Relaxed point defects in ZnIn2SnP4 (I-42m)

Each is one defect in a periodic cell, named by the atoms that it adds and removes. Nearby atoms may have rearranged, and its site needn't be the most stable one. Unless it was free, the lattice is the bulk crystal's, which may come from another functional.

One P vacancy (In12P23Sn6Zn6, charge +3), relaxed in r2SCAN:
47
Lattice="2.8881 -8.6642 -5.7944 2.8881 8.6642 -5.7944 8.6642 -2.8881 5.7944" pbc="T T T"
In 5.771 -2.896 -8.778
In 8.923 -0.306 -8.374
In 5.483 3.15 -8.386
P 4.257 -4.266 -7.179
P 4.231 1.423 -7.162
P 7.197 -1.565 -7.141
Sn 6.107 -5.456 -6.088
Zn 8.701 -2.895 -5.796
Zn 2.928 -2.825 -5.795
Sn 5.779 0.011 -5.756
Zn 8.661 2.879 -5.775
Sn 5.748 5.785 -5.768
Sn 11.565 -0.025 -5.75
P 12.989 -4.309 -4.418
P 4.27 -1.476 -4.401
P 10.033 -1.502 -4.411
P 7.298 1.492 -4.424
P 4.268 4.247 -4.441
P 7.318 -4.238 -4.333
In 8.713 -5.823 -2.89
In 11.492 -2.92 -2.918
In 5.748 -2.834 -2.886
In 2.874 0.041 -2.925
In 8.661 -0.001 -2.885
In 5.831 2.911 -2.95
P 10.155 -10.129 -1.405
P 10.155 -4.405 -1.366
P 1.419 -1.386 -1.406
P 7.163 -1.381 -1.375
P 4.427 1.379 -1.394
P 10.178 1.393 -1.406
P 7.17 4.398 -1.394
P 7.193 -7.154 -1.341
P 4.413 -4.364 -1.344
Zn 11.234 5.462 -0.308
Sn 8.66 -2.886 -0.019
Zn 5.829 0.015 0.007
Zn 11.523 -0.001 -0.023
Sn 8.64 2.849 -0.04
P 10.202 -7.151 1.337
P 4.382 -1.359 1.34
P 10.167 -1.389 1.348
P 7.165 -4.383 1.352
P 7.181 1.369 1.381
In 8.654 -5.761 2.861
In 5.787 -2.895 2.865
In 8.695 -0.024 2.857

One P vacancy (In12P23Sn6Zn6, charge -3), loosely relaxed in r2SCAN:
47
Lattice="2.8881 -8.6642 -5.7944 2.8881 8.6642 -5.7944 8.6642 -2.8881 5.7944" pbc="T T T"
Zn 6.021 -0.079 -11.396
In 7.807 0.262 -9.227
In 5.785 -2.898 -8.647
P 4.287 -4.279 -7.186
P 7.298 -1.446 -7.214
P 4.296 1.503 -7.162
Zn 8.671 -2.851 -5.808
Sn 5.768 -0.041 -5.803
Zn 2.911 2.912 -5.801
Sn 5.561 -5.935 -5.629
P 7.27 -4.262 -4.492
P 13.063 -4.297 -4.415
P 4.268 -1.518 -4.402
P 10.089 -1.486 -4.429
P 7.289 1.495 -4.444
P 4.31 4.321 -4.431
In 3.26 -6.026 -2.867
In 8.557 -5.793 -2.911
In 5.816 -2.92 -2.915
In 11.571 -2.894 -2.889
In 2.938 0.032 -2.88
In 8.673 -0.004 -2.915
In 5.792 2.896 -2.92
P 7.015 -7.276 -1.532
P 10.141 -4.418 -1.39
P 1.421 -1.405 -1.407
P 7.164 -1.377 -1.37
P 10.171 1.403 -1.391
P 4.393 1.458 -1.385
P 7.187 4.404 -1.393
P 10.294 -10.23 -1.266
P 4.427 -4.333 -1.312
Sn 8.682 -8.624 -0.081
Zn 5.866 -5.791 -0.048
Zn 11.544 -5.828 -0.005
Sn 8.681 -2.885 -0.007
Sn 2.968 -2.8 0.034
Zn 5.711 0.012 -0.011
Sn 8.651 2.882 0.02
P 10.309 -7.327 1.43
P 7.202 -4.381 1.407
P 10.173 -1.374 1.382
P 7.134 1.361 1.379
P 4.26 -1.189 1.496
In 8.773 -5.838 2.865
In 5.791 -2.78 2.926
In 8.653 0.006 2.926

One P vacancy (In12P23Sn6Zn6, charge +1), loosely relaxed in r2SCAN:
47
Lattice="2.8881 -8.6642 -5.7944 2.8881 8.6642 -5.7944 8.6642 -2.8881 5.7944" pbc="T T T"
In 5.772 -2.963 -8.663
In 8.824 -0.094 -8.572
P 4.345 1.498 -7.253
P 7.246 -1.482 -7.193
P 4.308 -4.32 -7.095
Zn 2.916 2.89 -5.851
Zn 2.922 -2.859 -5.843
Zn 8.659 -2.902 -5.816
Sn 5.779 0.022 -5.781
Sn 11.551 -0.022 -5.8
Zn 8.653 2.895 -5.772
Sn 5.751 5.748 -5.796
Sn 5.583 -5.924 -5.494
P 7.256 -4.274 -4.439
P 13.023 -4.342 -4.384
P 4.278 -1.478 -4.415
P 10.033 -1.492 -4.437
P 7.251 1.53 -4.395
P 4.271 4.251 -4.424
In 2.919 -5.666 -2.887
In 8.692 -5.708 -2.928
In 11.541 -2.87 -2.927
In 5.838 -2.837 -2.925
In 8.664 0.023 -2.914
In 2.94 0.059 -2.888
In 5.72 2.879 -2.838
P 10.17 -10.148 -1.416
P 7.204 -7.108 -1.367
P 10.182 -4.352 -1.379
P 4.451 -4.338 -1.381
P 1.429 -1.399 -1.421
P 7.183 -1.353 -1.375
P 10.179 1.395 -1.405
P 7.166 4.387 -1.386
P 4.317 1.434 -1.272
Zn 11.256 5.449 -0.281
Sn 8.688 -2.852 -0.01
Zn 5.783 0.036 -0.037
Sn 8.639 2.85 -0.019
P 10.196 -7.165 1.317
P 4.384 -1.376 1.319
P 7.186 -4.37 1.355
P 10.205 -1.368 1.362
P 7.162 1.377 1.394
In 8.677 -5.785 2.863
In 5.765 -2.898 2.873
In 8.729 0.039 2.893

One P vacancy (In12P23Sn6Zn6, charge -1), loosely relaxed in r2SCAN:
47
Lattice="2.8881 -8.6642 -5.7944 2.8881 8.6642 -5.7944 8.6642 -2.8881 5.7944" pbc="T T T"
In 5.818 -2.874 -8.691
In 8.309 0.346 -8.614
In 6.156 2.505 -8.647
P 4.32 -4.226 -7.209
P 4.297 1.482 -7.156
P 7.283 -1.499 -7.14
Zn 2.897 -2.954 -5.795
Zn 8.657 -2.921 -5.781
Sn 5.746 -0.052 -5.765
Zn 2.9 2.898 -5.815
Sn 5.578 -5.936 -5.714
P 7.241 -4.313 -4.467
P 13.032 -4.279 -4.414
P 4.259 -1.542 -4.387
P 10.053 -1.512 -4.41
P 7.287 1.493 -4.447
P 4.288 4.298 -4.445
In 8.655 -5.736 -2.925
In 5.822 -2.92 -2.909
In 11.542 -2.879 -2.861
In 8.648 -0.002 -2.904
In 2.957 0.06 -2.911
In 5.793 2.896 -2.934
P 10.167 -10.1 -1.43
P 7.214 -7.135 -1.353
P 4.423 -4.375 -1.353
P 1.439 -1.382 -1.428
P 7.151 -1.383 -1.36
P 10.178 1.394 -1.406
P 4.414 1.452 -1.404
P 7.172 4.417 -1.411
P 10.165 -4.408 -1.349
Zn 11.267 5.502 -0.321
Sn 8.693 -8.655 0.038
Zn 5.836 -5.739 0.019
Sn 2.912 -2.853 0.012
Sn 8.674 -2.876 0
Zn 5.718 0.024 -0.023
Sn 8.653 2.888 -0.042
P 7.158 1.403 1.349
P 7.199 -4.354 1.434
P 10.177 -1.371 1.371
P 4.21 -1.189 1.434
P 10.361 -7.358 1.464
In 8.772 -5.853 2.858
In 5.701 -2.775 2.853
In 8.718 0.086 2.869

One P vacancy (In12P23Sn6Zn6, charge +2, atomic moments summing to 0.5 μB), relaxed in r2SCAN:
47
Lattice="2.8881 -8.6642 -5.7944 2.8881 8.6642 -5.7944 8.6642 -2.8881 5.7944" pbc="T T T"
In 5.778 -2.939 -8.728
In 8.909 -0.243 -8.435
In 5.555 3.134 -8.448
P 4.284 -4.28 -7.162
P 7.215 -1.531 -7.165
P 4.262 1.442 -7.185
Sn 5.795 -5.756 -5.765
Zn 8.678 -2.903 -5.815
Zn 2.942 -2.842 -5.833
Sn 5.785 0.013 -5.759
Sn 11.563 -0.025 -5.771
Zn 8.657 2.881 -5.77
Sn 5.75 5.775 -5.777
P 7.296 -4.252 -4.397
P 13.013 -4.325 -4.405
P 4.279 -1.485 -4.41
P 10.031 -1.5 -4.428
P 7.279 1.51 -4.408
P 4.273 4.245 -4.442
In 8.701 -5.757 -2.915
In 11.513 -2.905 -2.932
In 5.805 -2.842 -2.911
In 2.92 0.049 -2.912
In 8.664 0.007 -2.899
In 5.778 2.903 -2.897
P 10.169 -10.135 -1.41
P 7.203 -7.13 -1.353
P 10.171 -4.383 -1.373
P 4.435 -4.347 -1.357
P 1.43 -1.389 -1.418
P 7.174 -1.369 -1.375
P 4.392 1.41 -1.365
P 10.178 1.394 -1.407
P 7.172 4.4 -1.396
Zn 11.255 5.461 -0.296
Sn 8.679 -2.867 -0.019
Zn 5.805 0.04 -0.035
Zn 11.535 -0.003 -0.031
Sn 8.642 2.856 -0.036
P 10.201 -7.144 1.323
P 7.176 -4.374 1.347
P 4.395 -1.362 1.324
P 10.18 -1.381 1.363
P 7.168 1.38 1.377
In 8.66 -5.765 2.862
In 5.785 -2.893 2.867
In 8.706 0.022 2.871

One P vacancy (In12P23Sn6Zn6, charge -2, atomic moments summing to 0.5 μB), loosely relaxed in r2SCAN:
47
Lattice="2.8881 -8.6642 -5.7944 2.8881 8.6642 -5.7944 8.6642 -2.8881 5.7944" pbc="T T T"
In 5.816 -2.876 -8.675
In 8.221 0.35 -8.745
In 6.146 2.472 -8.718
P 4.321 -4.256 -7.204
P 7.29 -1.48 -7.151
P 4.305 1.484 -7.152
Zn 2.907 -2.967 -5.788
Zn 8.682 -2.882 -5.782
Sn 5.753 -0.049 -5.761
Zn 2.913 2.912 -5.816
Sn 5.588 -5.947 -5.671
P 7.266 -4.279 -4.484
P 13.049 -4.274 -4.402
P 4.261 -1.537 -4.38
P 10.081 -1.496 -4.41
P 7.291 1.494 -4.436
P 4.299 4.314 -4.442
In 8.617 -5.751 -2.926
In 5.814 -2.943 -2.904
In 11.551 -2.885 -2.857
In 8.664 -0.004 -2.9
In 2.937 0.053 -2.898
In 5.795 2.905 -2.925
P 10.192 -10.143 -1.405
P 7.134 -7.157 -1.411
P 4.4 -4.402 -1.369
P 10.16 -4.428 -1.354
P 7.153 -1.392 -1.364
P 1.397 -1.348 -1.406
P 10.181 1.41 -1.398
P 4.409 1.451 -1.405
P 7.186 4.417 -1.4
Zn 11.368 5.604 -0.173
Sn 8.704 -8.627 -0.005
Zn 5.83 -5.745 -0.003
Sn 8.677 -2.886 -0.002
Sn 2.915 -2.832 -0.017
Zn 5.707 0.006 -0.022
Sn 8.653 2.884 -0.003
P 7.188 -4.364 1.419
P 10.182 -1.368 1.36
P 4.199 -1.193 1.439
P 7.131 1.373 1.36
P 10.379 -7.371 1.467
In 8.782 -5.837 2.858
In 5.716 -2.774 2.863
In 8.698 0.057 2.879

One Zn vacancy (In12P24Sn6Zn5, charge -2), loosely relaxed in r2SCAN:
47
Lattice="2.8881 -8.6642 -5.7944 2.8881 8.6642 -5.7944 8.6642 -2.8881 5.7944" pbc="T T T"
In 5.719 -2.855 -8.748
P 4.288 -4.282 -7.184
P 7.271 -1.495 -7.205
P 4.279 1.49 -7.196
Sn 5.745 -5.805 -5.762
Zn 2.889 -2.913 -5.796
Zn 8.675 -2.875 -5.818
Sn 5.777 -0.005 -5.812
Zn 2.892 2.878 -5.795
P 4.186 -7.361 -4.551
P 13.133 -4.197 -4.528
P 7.284 -4.269 -4.432
P 4.276 -1.499 -4.416
P 10.061 -1.493 -4.422
P 7.273 1.493 -4.411
P 4.283 4.278 -4.421
In 5.728 -8.61 -2.97
In 2.941 -5.829 -2.96
In 11.596 -2.942 -2.956
In 8.658 -5.776 -2.898
In 5.782 -2.898 -2.904
In 8.682 -0.002 -2.896
In 5.77 2.894 -2.891
In 2.85 -0.055 -2.848
P 7.144 -7.161 -1.39
P 4.401 -4.412 -1.39
P 10.17 -4.385 -1.382
P 7.171 -1.393 -1.376
P 4.383 1.389 -1.379
P 10.159 1.393 -1.368
P 7.179 4.376 -1.378
P 10.226 -10.222 -1.26
P 1.344 -1.341 -1.27
Sn 8.681 -8.674 -0.051
Zn 5.792 -5.769 0.013
Sn 2.883 -2.883 -0.05
Sn 8.67 -2.895 0.013
Zn 5.762 -0.006 0.009
Sn 8.693 2.912 0.056
P 10.154 -7.173 1.388
P 7.175 -4.386 1.412
P 4.385 -1.407 1.387
P 10.161 -1.395 1.403
P 7.161 1.377 1.386
In 8.728 -5.748 2.951
In 5.818 -2.83 2.952
In 8.61 -0.041 2.951

One Zn vacancy (In12P24Sn6Zn5, charge -1, atomic moments summing to 0.5 μB), loosely relaxed in r2SCAN:
47
Lattice="2.8881 -8.6642 -5.7944 2.8881 8.6642 -5.7944 8.6642 -2.8881 5.7944" pbc="T T T"
In 5.716 -2.841 -8.74
P 4.288 -4.275 -7.181
P 7.267 -1.491 -7.199
P 4.278 1.483 -7.197
Sn 5.748 -5.797 -5.762
Zn 2.889 -2.906 -5.798
Zn 8.673 -2.878 -5.82
Sn 5.775 -0.007 -5.807
Zn 2.893 2.878 -5.799
Zn 8.667 2.891 -5.774
Sn 5.783 5.765 -5.768
P 4.177 -7.381 -4.586
P 13.155 -4.192 -4.559
P 7.285 -4.27 -4.425
P 4.273 -1.509 -4.408
P 10.057 -1.498 -4.422
P 7.267 1.493 -4.412
P 4.269 4.267 -4.405
In 5.718 -8.604 -2.954
In 11.605 -2.942 -2.963
In 2.936 -5.848 -2.949
In 8.664 -5.775 -2.898
In 5.79 -2.896 -2.898
In 2.882 -0.003 -2.867
In 8.672 -0.007 -2.897
In 5.777 2.892 -2.885
In 11.556 2.891 -2.852
P 7.141 -7.152 -1.391
P 4.384 -4.405 -1.395
P 10.179 -4.387 -1.388
P 7.171 -1.396 -1.371
P 4.393 1.396 -1.365
P 10.146 1.38 -1.363
P 7.176 4.376 -1.374
P 10.213 -10.2 -1.291
P 1.397 -1.39 -1.334
Sn 8.671 -8.668 -0.022
Sn 8.678 -2.897 0.004
Zn 5.774 -0.005 0.008
Sn 8.689 2.913 0.055
P 10.167 -7.166 1.396
P 7.163 -4.383 1.395
P 4.395 -1.385 1.402
P 10.16 -1.387 1.395
P 7.161 1.377 1.388
In 8.629 -0.023 2.941
In 5.807 -2.85 2.954

One Sn vacancy (In12P24Sn5Zn6, charge -4), loosely relaxed in r2SCAN:
47
Lattice="2.8881 -8.6642 -5.7944 2.8881 8.6642 -5.7944 8.6642 -2.8881 5.7944" pbc="T T T"
Zn 5.776 -0.007 -11.544
In 5.911 -2.824 -8.591
In 8.577 -0.118 -8.593
In 5.668 2.817 -8.579
P 4.288 -4.274 -7.169
P 7.148 -1.374 -6.987
P 4.419 1.363 -6.985
Zn 8.612 -2.838 -5.905
Zn 2.953 2.832 -5.906
Sn 5.774 -5.801 -5.793
Sn 11.526 0.003 -5.773
Sn 5.776 5.749 -5.794
Zn 2.953 -2.82 -5.697
Zn 8.589 2.818 -5.705
P 4.417 -1.355 -4.596
P 7.12 1.35 -4.612
P 4.276 -7.275 -4.369
P 7.266 -4.275 -4.423
P 13.054 -4.278 -4.35
P 10.043 -1.523 -4.411
P 4.26 4.269 -4.413
In 5.648 -2.826 -3.004
In 2.969 -0.111 -2.999
In 8.576 0.099 -3.023
In 5.877 2.806 -3.017
In 8.65 -5.762 -2.889
In 11.556 2.882 -2.892
In 8.651 5.765 -2.898
In 11.626 -2.752 -2.797
P 10.159 -10.161 -1.371
P 7.153 -7.176 -1.388
P 4.398 -4.387 -1.385
P 10.174 -4.381 -1.384
P 1.398 -1.376 -1.374
P 7.161 -1.399 -1.438
P 4.382 1.389 -1.418
P 10.143 1.376 -1.39
P 7.158 4.359 -1.381
Sn 8.664 -2.868 -0.031
Zn 5.783 -0.006 -0.046
Sn 8.697 2.909 0.007
P 10.179 -7.171 1.38
P 7.168 -4.381 1.365
P 4.383 -1.376 1.377
P 10.176 -1.395 1.377
P 7.17 1.393 1.376
In 8.692 -0.002 2.898

One Sn vacancy (In12P24Sn5Zn6, charge -3, atomic moments summing to 0.5 μB), relaxed in r2SCAN:
47
Lattice="2.8881 -8.6642 -5.7944 2.8881 8.6642 -5.7944 8.6642 -2.8881 5.7944" pbc="T T T"
Zn 5.775 -0.007 -11.558
In 5.823 -2.861 -8.65
In 8.626 -0.035 -8.657
In 5.695 2.849 -8.606
P 4.272 -4.274 -7.164
P 7.257 -1.478 -7.136
P 4.397 1.394 -7.055
Zn 2.951 2.829 -5.852
Sn 5.784 -5.792 -5.807
Zn 8.627 -2.873 -5.795
Sn 11.522 -0.004 -5.763
Sn 5.774 5.747 -5.797
Zn 2.939 -2.816 -5.693
Zn 8.604 2.826 -5.678
P 4.404 -1.378 -4.585
P 7.148 1.358 -4.59
P 4.267 -7.257 -4.392
P 7.24 -4.274 -4.392
P 13.032 -4.269 -4.373
P 10.027 -1.507 -4.389
P 4.279 4.255 -4.401
In 5.629 -2.817 -2.976
In 2.97 -0.12 -2.995
In 8.584 0.114 -2.992
In 5.877 2.789 -3.003
In 8.657 -5.76 -2.885
In 11.559 2.879 -2.889
In 8.651 5.768 -2.895
In 11.602 -2.777 -2.817
P 10.154 -10.158 -1.366
P 7.157 -7.162 -1.371
P 4.404 -4.403 -1.361
P 10.169 -4.372 -1.378
P 1.395 -1.38 -1.369
P 7.163 -1.394 -1.436
P 4.379 1.383 -1.422
P 10.164 1.371 -1.369
P 7.132 4.379 -1.381
Zn 5.788 -0.001 -0.052
Sn 8.662 -2.857 -0.02
Sn 8.681 2.903 -0.004
P 10.17 -7.168 1.37
P 7.177 -4.376 1.378
P 4.392 -1.378 1.366
P 10.188 -1.396 1.387
P 7.166 1.393 1.375
In 8.686 -0.006 2.894

One In vacancy (In11P24Sn6Zn6, charge -3), loosely relaxed in r2SCAN:
47
Lattice="2.8881 -8.6642 -5.7944 2.8881 8.6642 -5.7944 8.6642 -2.8881 5.7944" pbc="T T T"
In 5.79 -2.884 -8.685
P 4.496 1.648 -7.317
P 4.293 -4.284 -7.161
P 7.277 -1.472 -7.169
Zn 2.988 2.81 -5.881
Zn 8.663 -2.869 -5.788
Sn 5.697 0.037 -5.84
Zn 2.981 -8.58 -5.714
Sn 5.716 -5.853 -5.734
P 7.26 -4.278 -4.429
P 13.055 -4.254 -4.399
P 4.278 -1.533 -4.412
P 10.084 -1.496 -4.418
P 7.271 1.488 -4.437
P 4.284 4.287 -4.43
P 4.124 -7.071 -4.252
In 5.688 -8.582 -2.974
In 8.652 -5.761 -2.894
In 2.889 -0.041 -2.893
In 8.658 -0.01 -2.915
In 5.777 2.881 -2.92
In 5.683 -3.005 -2.834
In 11.634 -2.787 -2.81
P 4.152 -4.564 -1.559
P 10.165 -10.148 -1.355
P 7.15 -7.163 -1.388
P 10.18 -4.378 -1.377
P 1.372 -1.398 -1.359
P 7.15 -1.423 -1.398
P 4.387 1.387 -1.382
P 10.176 1.378 -1.385
P 7.172 4.382 -1.379
Zn 5.682 -5.694 -0.107
Sn 2.957 -2.947 -0.079
Sn 8.659 -2.899 -0.002
Zn 5.772 -0.022 -0.003
Sn 8.698 2.893 0
Sn 8.718 -8.569 0.054
Zn 11.47 -5.855 0.077
P 7.146 -4.398 1.367
P 4.362 -1.383 1.39
P 10.184 -1.393 1.365
P 7.174 1.392 1.373
P 10.306 -7.34 1.54
In 8.738 -5.836 2.822
In 5.787 -2.862 2.903
In 8.682 -0.004 2.905

One In vacancy (In11P24Sn6Zn6, charge -2, atomic moments summing to 0.5 μB), loosely relaxed in r2SCAN:
47
Lattice="2.8881 -8.6642 -5.7944 2.8881 8.6642 -5.7944 8.6642 -2.8881 5.7944" pbc="T T T"
In 5.8 -2.877 -8.698
P 4.497 1.643 -7.308
P 4.29 -4.268 -7.188
P 7.266 -1.477 -7.153
Zn 2.986 2.814 -5.873
Zn 2.894 -8.634 -5.767
Sn 5.743 -5.784 -5.767
Zn 8.67 -2.872 -5.785
Sn 5.698 0.042 -5.826
P 4.153 -7.157 -4.38
P 7.263 -4.262 -4.408
P 13.037 -4.268 -4.396
P 4.286 -1.523 -4.398
P 10.08 -1.505 -4.405
P 7.263 1.492 -4.423
P 4.28 4.279 -4.426
In 5.691 -8.58 -2.898
In 8.667 -5.759 -2.902
In 2.886 -0.03 -2.896
In 8.65 -0.013 -2.915
In 5.767 2.878 -2.907
In 5.689 -2.988 -2.814
In 11.637 -2.79 -2.801
P 4.174 -4.539 -1.513
P 10.154 -10.154 -1.392
P 7.164 -7.139 -1.372
P 10.179 -4.378 -1.373
P 1.386 -1.4 -1.356
P 7.15 -1.416 -1.383
P 4.375 1.382 -1.366
P 10.17 1.364 -1.381
P 7.164 4.379 -1.379
Zn 5.693 -5.699 -0.07
Sn 8.698 -8.618 0.029
Zn 11.525 -5.816 0.039
Sn 2.948 -2.941 -0.045
Sn 8.664 -2.895 0.002
Zn 5.77 -0.019 0.006
Sn 8.689 2.888 -0.006
P 10.309 -7.309 1.447
P 7.17 -4.41 1.38
P 4.345 -1.36 1.399
P 10.189 -1.394 1.362
P 7.173 1.391 1.37
In 8.741 -5.855 2.872
In 5.769 -2.878 2.895
In 8.685 -0.003 2.886

One interstitial P atom (In12P25Sn6Zn6, charge +1), loosely relaxed in r2SCAN:
49
Lattice="2.8881 -8.6642 -5.7944 2.8881 8.6642 -5.7944 8.6642 -2.8881 5.7944" pbc="T T T"
Zn 5.805 -0.007 -11.552
In 5.667 -2.961 -8.765
In 8.643 -0.04 -8.686
P 4.293 1.438 -7.257
P 7.198 -1.551 -7.243
P 4.267 -4.293 -7.119
Zn 3.263 2.962 -5.882
Sn 5.795 -5.77 -5.772
Zn 8.579 -2.868 -5.842
Sn 5.753 -0.055 -5.841
Sn 11.491 -0.012 -5.773
Zn 8.626 2.846 -5.821
P 7.224 1.467 -4.472
P 4.301 -7.286 -4.422
P 7.278 -4.267 -4.407
P 13.025 -4.239 -4.422
P 4.246 -1.517 -4.432
P 9.984 -1.528 -4.447
P 4.377 4.377 -4.433
In 8.567 -0.059 -2.968
In 2.913 -5.788 -2.928
In 8.632 -5.825 -2.932
In 5.755 -2.896 -2.916
In 11.46 -2.907 -2.915
In 2.971 0.01 -2.881
In 5.784 2.882 -2.943
P 7.072 4.47 -1.459
P 7.134 -7.193 -1.388
P 10.137 -4.455 -1.399
P 4.386 -4.397 -1.394
P 7.127 -1.41 -1.384
P 1.409 -1.346 -1.389
P 4.41 1.434 -1.384
P 10.035 1.365 -1.436
P 10.08 -10.255 -1.291
Sn 8.558 -3.022 -0.067
Zn 11.514 -5.793 0.016
Sn 2.971 -2.819 -0.034
Zn 5.796 0.029 -0.025
Sn 8.563 3.072 -0.045
P 9.595 0.483 0.614
P 10.03 -1.5 1.328
P 10.147 -7.199 1.38
P 7.109 -4.479 1.398
P 4.428 -1.327 1.361
P 7.206 1.365 1.354
In 5.76 -2.884 2.842
In 8.724 -5.768 2.906
In 8.547 -0.025 3.136

One interstitial P atom (In12P25Sn6Zn6, charge +3), relaxed in r2SCAN:
49
Lattice="2.8881 -8.6642 -5.7944 2.8881 8.6642 -5.7944 8.6642 -2.8881 5.7944" pbc="T T T"
In 5.771 -2.87 -8.691
In 8.648 -0.019 -8.701
P 7.258 -1.491 -7.178
P 4.286 1.509 -7.191
P 4.317 -4.244 -7.124
Zn 2.914 -8.632 -5.776
Sn 5.79 -5.762 -5.76
Zn 2.893 -2.925 -5.752
Zn 8.643 -2.847 -5.83
Sn 5.761 0.004 -5.833
Zn 3.03 2.9 -5.786
P 10.074 -1.536 -4.455
P 7.236 1.53 -4.479
P 4.301 -7.273 -4.417
P 7.329 -4.251 -4.409
P 13.088 -4.2 -4.375
P 4.266 -1.472 -4.418
P 4.28 4.312 -4.4
In 8.65 0.002 -3.118
In 2.925 -5.794 -2.897
In 8.607 -5.772 -2.852
In 5.724 -2.924 -2.942
In 11.545 -2.856 -2.878
In 5.784 2.905 -2.924
In 2.923 -0.04 -2.832
P 10.144 -10.21 -1.355
P 7.167 -7.212 -1.389
P 10.234 -4.47 -1.406
P 4.404 -4.382 -1.368
P 1.361 -1.395 -1.354
P 4.376 1.445 -1.405
P 7.114 4.463 -1.433
P 7.289 -1.362 -1.308
P 10.029 1.347 -1.295
Zn 5.784 -5.809 -0.055
Sn 8.675 -8.678 -0.004
Sn 8.669 -3.137 0.007
Sn 2.896 -2.889 -0.004
Zn 5.63 0.003 -0.019
P 8.659 -0.01 -0.004
Sn 8.659 3.133 -0.01
P 10.055 -1.364 1.295
P 7.273 1.348 1.272
P 10.178 -7.206 1.393
P 7.105 -4.485 1.415
P 4.374 -1.392 1.374
In 8.735 -5.776 2.86
In 5.778 -2.867 2.864
In 8.675 0.001 3.101

One interstitial P atom (In12P25Sn6Zn6, charge -1), loosely relaxed in r2SCAN:
49
Lattice="2.8881 -8.6642 -5.7944 2.8881 8.6642 -5.7944 8.6642 -2.8881 5.7944" pbc="T T T"
In 5.784 2.877 -8.68
In 5.964 -2.785 -8.491
P 4.345 -4.254 -7.128
P 7.442 -1.432 -6.969
P 4.328 1.659 -6.98
Zn 2.908 -2.879 -5.788
Zn 8.666 2.859 -5.806
Sn 5.673 5.699 -5.786
Sn 5.805 -5.766 -5.743
Zn 8.762 -2.958 -5.707
Sn 5.791 0.02 -5.736
P 4.319 -7.27 -4.383
P 7.328 -4.293 -4.375
P 10.149 -1.561 -4.393
P 4.275 -1.497 -4.388
P 7.284 1.505 -4.379
P 4.142 4.297 -4.369
P 13.452 -3.868 -4.011
P 11.919 -5.429 -3.895
In 8.843 -5.767 -2.964
In 8.658 -0.1 -2.964
In 5.775 -2.93 -2.903
In 2.828 -0.004 -2.905
In 5.686 2.878 -2.949
In 11.511 2.861 -2.915
In 8.662 5.776 -2.876
In 5.812 -8.638 -2.846
In 11.644 -2.71 -2.702
P 10.124 1.291 -1.462
P 7.084 4.362 -1.455
P 10.196 -10.118 -1.42
P 7.242 -7.119 -1.384
P 4.373 -4.393 -1.359
P 1.344 -1.422 -1.391
P 7.142 -1.438 -1.401
P 4.329 1.364 -1.395
P 10.187 -4.329 -1.33
Sn 8.307 2.53 -0.241
Zn 5.537 -0.236 -0.104
Sn 8.684 -8.672 -0.006
Sn 8.628 -2.905 0.031
Zn 0.036 0.064 -0.047
Zn 11.432 0.041 0.083
P 6.852 1.085 1.274
P 10.173 -7.169 1.389
P 7.119 -4.402 1.392
P 4.26 -1.503 1.399
P 10.095 -1.383 1.41
In 8.671 0.18 2.821

One interstitial P atom (In12P25Sn6Zn6, charge -3), loosely relaxed in r2SCAN:
49
Lattice="2.8881 -8.6642 -5.7944 2.8881 8.6642 -5.7944 8.6642 -2.8881 5.7944" pbc="T T T"
In 5.828 -2.837 -8.622
In 8.653 -0.047 -8.644
P 4.323 -4.329 -7.182
P 3.955 1.887 -7.234
P 7.347 -1.544 -7.081
Sn 5.747 0.124 -5.943
Sn 5.845 -5.781 -5.782
Zn 2.978 -2.865 -5.845
Zn 8.713 -2.913 -5.791
Zn 8.643 2.831 -5.761
Sn 5.683 5.656 -5.782
Zn 3.009 -8.652 -5.667
Sn 11.536 0.005 -5.732
P 4.34 -7.216 -4.362
P 7.335 -4.294 -4.392
P 4.386 -1.532 -4.439
P 9.992 -1.509 -4.437
P 13.163 -4.158 -4.282
P 7.339 1.444 -4.335
P 4.185 4.223 -4.339
In 2.802 -5.732 -2.967
In 8.741 -5.778 -2.88
In 5.777 -2.958 -2.878
In 11.588 -2.762 -2.933
In 3.006 -0.112 -2.882
In 5.833 2.87 -2.886
In 8.589 5.802 -2.939
In 11.511 2.92 -2.834
In 8.754 0.038 -2.713
P 11.066 0.639 -1.813
P 7.188 -7.172 -1.384
P 4.352 -4.457 -1.369
P 10.232 -4.343 -1.404
P 7.15 -1.457 -1.374
P 4.437 1.364 -1.364
P 7.127 4.444 -1.393
P 1.438 -1.386 -1.347
P 10.093 -10.297 -1.225
Sn 9.364 3.424 -0.654
Sn 8.671 -2.925 0.008
Zn 5.708 -0.123 0.029
P 8.632 1.204 0.095
Zn 10.857 0.46 0.49
P 10.195 -7.054 1.271
P 4.27 -1.446 1.334
P 7.14 -4.39 1.353
P 10.123 -1.534 1.547
P 7.046 1.102 1.568
In 8.606 -0.181 3.092
